Relaxed structures: P-6m2 MoP(10-11) on P63/mmc BN(0001)

3 cells of MoP(10-11) on 8 of BN(0001), with [1-10-1] along [5-4-10]; the film is strained by +3.3% and +2.4% in the plane and −1.2% along its normal. The learned potential PET-MAD placed the film on the substrate, for up to three pairs of terminations. DFT then relaxed up to 6 Å on each side of the interface, with the rest of the substrate held and the rest of the film rigid, and the same atoms of each slab alone.

The interface (48 B, 18 Mo, 48 N and 18 P atoms), relaxed in r2SCAN+rVV10:
132
Lattice="-1.2511 6.5011 0 -6.2557 -2.1671 0 0 0 43.2" pbc="T T F"
N -4.988 -1.444 6.596
B -6.239 -0.722 6.596
B -3.737 -0.722 6.596
N -6.239 0.723 6.596
N -3.737 0.723 6.596
N -1.235 0.723 6.596
B -4.988 1.445 6.596
B -2.486 1.445 6.596
N -4.988 2.89 6.596
N -2.486 2.89 6.596
B -6.239 3.612 6.596
B -3.737 3.612 6.596
B -1.234 3.612 6.596
N -3.737 5.057 6.596
N -1.235 5.057 6.596
B -2.486 5.779 6.596
B -5.014 -1.454 9.919
N -6.266 -0.731 9.919
N -3.763 -0.732 9.919
B -6.265 0.713 9.919
B -3.763 0.713 9.919
B -1.261 0.713 9.919
N -5.014 1.436 9.919
N -2.512 1.436 9.919
B -5.014 2.88 9.919
B -2.512 2.88 9.919
N -6.266 3.603 9.919
N -3.763 3.603 9.919
N -1.261 3.603 9.919
B -3.763 5.047 9.919
B -1.261 5.047 9.919
N -2.512 5.77 9.919
N -5.005 -1.445 13.288
B -6.256 -0.722 13.288
B -3.753 -0.722 13.288
N -6.256 0.722 13.288
N -3.753 0.722 13.288
N -1.251 0.722 13.288
B -5.005 1.445 13.288
B -2.502 1.445 13.288
N -5.005 2.889 13.288
N -2.502 2.889 13.288
B -6.256 3.612 13.288
B -3.753 3.612 13.288
B -1.251 3.612 13.288
N -3.753 5.056 13.288
N -1.251 5.056 13.288
B -2.502 5.779 13.288
B -5.005 -1.445 16.523
N -6.256 -0.722 16.523
N -3.753 -0.722 16.523
B -6.256 0.722 16.523
B -3.753 0.722 16.523
B -1.251 0.722 16.523
N -5.005 1.445 16.523
N -2.502 1.445 16.523
B -5.005 2.889 16.523
B -2.502 2.889 16.523
N -6.256 3.612 16.523
N -3.753 3.612 16.523
N -1.251 3.612 16.523
B -3.753 5.056 16.523
B -1.251 5.056 16.523
N -2.502 5.779 16.523
N -5.011 -1.433 19.839
B -6.262 -0.71 19.842
B -3.759 -0.71 19.841
N -6.262 0.735 19.838
N -3.759 0.735 19.839
N -1.257 0.734 19.841
B -5.011 1.457 19.842
B -2.508 1.457 19.84
N -5.01 2.902 19.841
N -2.507 2.901 19.85
B -6.261 3.624 19.84
B -3.759 3.624 19.846
B -1.256 3.624 19.843
N -3.759 5.069 19.84
N -1.257 5.068 19.85
B -2.508 5.791 19.846
N -3.817 -0.674 22.969
B -5.074 -1.377 23.087
N -6.333 -0.664 23.055
B -3.837 0.767 23.087
N -5.084 1.5 23.055
N -3.812 3.659 23.112
B -3.815 5.104 23.069
N -2.562 5.824 23.112
B -6.32 0.772 23.193
B -1.315 0.765 23.167
B -5.063 2.941 23.166
N -2.582 1.476 23.283
B -2.585 2.936 23.335
N -6.313 3.683 23.283
B -1.323 5.122 23.334
N -1.314 3.66 23.443
Mo -2.93 0.847 26.032
Mo -1.335 3.671 26.048
Mo -5.941 4.301 26.031
P -0.53 1.296 26.144
P -5.13 1.998 26.144
P -3.5 4.923 26.139
Mo -5.392 0.236 27.96
Mo -3.725 3.135 27.953
Mo -2.064 6.011 27.953
P -2.959 0.76 28.348
P -5.88 4.368 28.347
P -1.28 3.641 28.369
Mo -3.276 -0.986 30.043
Mo -1.605 1.899 30.044
Mo -6.19 2.626 30.044
P -5.428 0.257 30.377
P -3.758 3.147 30.374
P -2.091 6.034 30.374
Mo -5.747 -1.485 32.099
Mo -4.079 1.404 32.099
Mo -2.41 4.293 32.099
P -3.312 -0.964 32.462
P -1.644 1.925 32.462
P -6.231 2.648 32.462
Mo -1.948 0.175 34.161
Mo -6.535 0.897 34.161
Mo -4.867 3.787 34.161
P -5.741 -1.485 34.528
P -4.073 1.405 34.528
P -2.405 4.294 34.528
Mo -4.362 -0.351 36.127
Mo -2.694 2.538 36.127
Mo -7.282 3.26 36.127
P -1.961 0.188 36.619
P -6.548 0.91 36.619
P -4.88 3.799 36.619

The strained slab of P-6m2 MoP(10-11) alone (18 Mo and 18 P atoms), relaxed in r2SCAN+rVV10:
36
Lattice="-1.2511 6.5011 0 -6.2557 -2.1671 0 0 0 24" pbc="T T F"
Mo -2.993 0.775 6.708
Mo -1.325 3.664 6.708
Mo -5.912 4.387 6.708
P -0.593 1.315 6.759
P -5.181 2.038 6.759
P -3.512 4.927 6.759
Mo -5.409 0.243 8.616
Mo -3.741 3.133 8.616
Mo -2.073 6.022 8.616
P -2.978 0.766 8.997
P -1.309 3.655 8.997
P -5.897 4.377 8.997
Mo -3.276 -0.989 10.688
Mo -1.607 1.901 10.688
Mo -6.195 2.623 10.688
P -5.429 0.254 11.028
P -3.76 3.144 11.028
P -2.092 6.033 11.028
Mo -5.744 -1.49 12.746
Mo -4.075 1.399 12.746
Mo -2.407 4.289 12.746
P -3.309 -0.969 13.11
P -1.641 1.921 13.11
P -6.228 2.643 13.11
Mo -1.945 0.17 14.808
Mo -6.532 0.893 14.808
Mo -4.864 3.782 14.808
P -5.738 -1.489 15.175
P -4.07 1.4 15.175
P -2.402 4.289 15.175
Mo -4.359 -0.356 16.774
Mo -2.691 2.534 16.774
Mo -7.279 3.256 16.774
P -1.958 0.183 17.267
P -6.545 0.905 17.267
P -4.877 3.795 17.267
